Relaxed surfaces of Zr2Hf2CN3 (R-3m)

Miller indices refer to the conventional cell with roughly a = 3.2 Å, c = 31.8 Å. A slab's termination, or an adsorbate's site, needn't be the most stable one. Unless it was free, the lattice is the bulk crystal's, which may come from another functional.

A (01-18) slab (5 C, 10 Hf, 15 N and 10 Zr atoms), relaxed in r2SCAN:
40
Lattice="3.2415 0 0 0 12.9802 0 0 0 24.2001" pbc="T T F"
N 1.621 1.654 7.464
N 1.621 4.862 7.52
C 1.621 8.136 7.489
N 1.621 11.357 7.487
Zr 0 0.023 7.648
Zr 0 3.236 7.633
Hf 0 6.514 7.605
Hf 0 9.74 7.624
N 0 0.01 9.831
Zr 1.621 1.6 9.82
N 0 3.27 9.785
Hf 1.621 4.905 9.849
C 0 6.504 9.786
Hf 1.621 8.098 9.822
N 0 9.737 9.766
Zr 1.621 11.408 9.82
N 1.621 1.649 12.125
Hf 0 3.278 12.114
C 1.621 4.885 12.1
Hf 0 6.492 12.086
N 1.621 8.121 12.075
Zr 0 9.772 12.11
N 1.621 11.375 12.1
Zr 0 12.979 12.09
N 0 0.034 14.434
Hf 1.621 1.672 14.378
C 0 3.267 14.414
Hf 1.621 4.865 14.351
N 0 6.501 14.415
Zr 1.621 8.17 14.38
N 0 9.761 14.369
Zr 1.621 11.343 14.38
Hf 0 0.03 16.576
Hf 0 3.256 16.595
Zr 0 6.534 16.567
Zr 0 9.747 16.552
C 1.621 1.634 16.712
N 1.621 4.908 16.68
N 1.621 8.116 16.736
N 1.621 11.394 16.713

A (0 1 -1 11) slab (12 C, 24 Hf, 36 N and 24 Zr atoms), relaxed in r2SCAN:
96
Lattice="6.483 0 0 1.6208 14.7782 0 0 0 27.0859" pbc="T T F"
N 6.485 11.792 7.618
Zr 1.572 13.114 7.872
Zr 4.913 13.115 7.878
N 3.242 14.707 8.013
N 6.484 14.696 8.042
Hf 3.232 1.493 8.375
Hf 6.494 1.492 8.378
C 1.622 3.093 8.518
C 4.862 3.095 8.515
Hf 3.243 4.635 8.885
Hf 6.483 4.638 8.885
N 1.62 6.23 8.983
N 4.865 6.23 8.983
Zr 3.242 7.799 9.384
Zr 6.482 7.804 9.384
N 1.627 9.417 9.492
N 4.857 9.419 9.491
Zr 6.484 10.953 9.552
Zr 3.242 10.935 9.737
N 1.609 12.659 9.978
N 4.875 12.658 9.979
Hf 3.241 14.289 10.312
Hf 6.485 14.292 10.323
C 3.24 1.106 10.527
C 6.485 1.109 10.524
Hf 1.623 2.671 10.815
Hf 4.862 2.672 10.812
N 3.242 4.297 11.003
N 6.483 4.3 11.004
Zr 1.627 5.932 11.306
Zr 4.856 5.934 11.308
N 3.241 7.518 11.538
N 6.484 7.505 11.539
Zr 1.616 9.092 11.79
Zr 4.867 9.089 11.787
N 3.243 10.72 12
N 6.482 10.712 11.978
Hf 1.617 12.323 12.277
Hf 4.866 12.322 12.269
C 3.241 13.902 12.547
C 6.484 13.908 12.565
Hf 3.241 0.714 12.777
Hf 6.484 0.715 12.763
N 1.618 2.325 13.037
N 4.864 2.326 13.038
Zr 3.242 3.963 13.321
Zr 6.483 3.955 13.32
N 1.612 5.548 13.544
N 4.871 5.547 13.542
Zr 3.241 7.132 13.765
Zr 6.483 7.14 13.766
N 1.619 8.769 14.048
N 4.865 8.77 14.049
Hf 3.242 10.381 14.309
Hf 6.482 10.379 14.323
C 1.62 11.965 14.521
C 4.862 11.971 14.539
Hf 6.487 13.55 14.809
Hf 3.237 13.551 14.817
N 3.24 0.375 15.086
N 6.484 0.383 15.108
Zr 1.616 2.006 15.298
Zr 4.867 2.003 15.296
N 3.242 3.577 15.548
N 6.482 3.59 15.547
Zr 1.627 5.161 15.778
Zr 4.856 5.163 15.78
N 3.241 6.797 16.083
N 6.483 6.795 16.082
Hf 1.621 8.423 16.274
Hf 4.86 8.424 16.271
C 3.243 9.988 16.559
C 6.481 9.986 16.562
Hf 1.619 11.581 16.763
Hf 4.862 11.584 16.774
N 3.229 13.215 17.107
N 6.495 13.214 17.108
Zr 3.241 0.159 17.349
Zr 6.482 0.142 17.534
N 1.626 1.676 17.595
N 4.856 1.678 17.594
Zr 3.241 3.296 17.702
Zr 6.484 3.291 17.702
N 1.618 4.865 18.103
N 4.863 4.865 18.103
Hf 3.24 6.459 18.201
Hf 6.483 6.456 18.201
C 1.621 8 18.571
C 4.861 8.001 18.568
Hf 3.251 9.602 18.711
Hf 6.472 9.603 18.708
N 1.62 11.177 19.044
N 4.861 11.166 19.073
Zr 3.191 12.758 19.208
Zr 6.532 12.759 19.214
N 1.619 14.081 19.468

A (01-15) slab (8 C, 16 Hf, 24 N and 16 Zr atoms), relaxed in r2SCAN:
64
Lattice="6.483 0 0 1.6208 11.5903 0 0 0 25.2734" pbc="T T F"
N 4.859 2.609 7.625
Zr 3.294 1.288 7.933
Zr 6.429 1.288 7.933
N 3.241 11.289 8.163
N 6.481 11.302 8.161
Hf 1.631 9.775 8.619
Hf 4.851 9.777 8.619
C 3.24 8.208 8.794
C 6.482 8.211 8.8
Hf 1.62 6.666 9.203
Hf 4.863 6.672 9.202
N 3.235 5.064 9.426
N 6.488 5.068 9.423
Zr 4.863 3.512 9.523
Zr 1.62 3.518 9.731
N 3.254 1.871 10.024
N 6.47 1.874 10.023
Zr 1.617 0.27 10.411
Zr 4.864 0.274 10.424
N 1.62 10.217 10.715
N 4.862 10.219 10.714
Hf 3.241 8.638 11.093
Hf 6.484 8.636 11.1
C 1.62 7.061 11.333
C 4.862 7.066 11.334
Hf 3.249 5.495 11.699
Hf 6.475 5.487 11.697
N 1.621 3.879 11.931
N 4.862 3.88 11.921
Zr 3.252 2.269 12.265
Zr 6.473 2.264 12.264
N 1.625 0.701 12.621
N 4.858 0.691 12.652
Zr 1.631 10.718 13.01
Zr 4.852 10.713 13.008
N 6.482 9.103 13.342
N 3.242 9.102 13.353
Hf 1.629 7.494 13.576
Hf 4.855 7.487 13.575
C 3.241 5.915 13.939
C 6.484 5.92 13.941
Hf 1.62 4.345 14.174
Hf 4.863 4.344 14.18
N 3.241 2.763 14.559
N 6.484 2.765 14.558
Zr 1.619 1.117 14.849
Zr 4.866 1.122 14.863
N 1.634 11.108 15.25
N 4.85 11.111 15.249
Zr 6.483 9.464 15.542
N 4.868 7.918 15.848
Zr 3.241 9.47 15.751
N 1.616 7.914 15.85
Hf 3.241 6.31 16.072
Hf 6.484 6.316 16.07
C 1.621 4.77 16.473
C 4.863 4.774 16.479
Hf 3.253 3.205 16.654
Hf 6.472 3.207 16.655
N 1.623 1.68 17.113
N 4.863 1.692 17.11
Zr 0.054 0.103 17.34
Zr 3.189 0.103 17.341
N 3.244 10.373 17.648
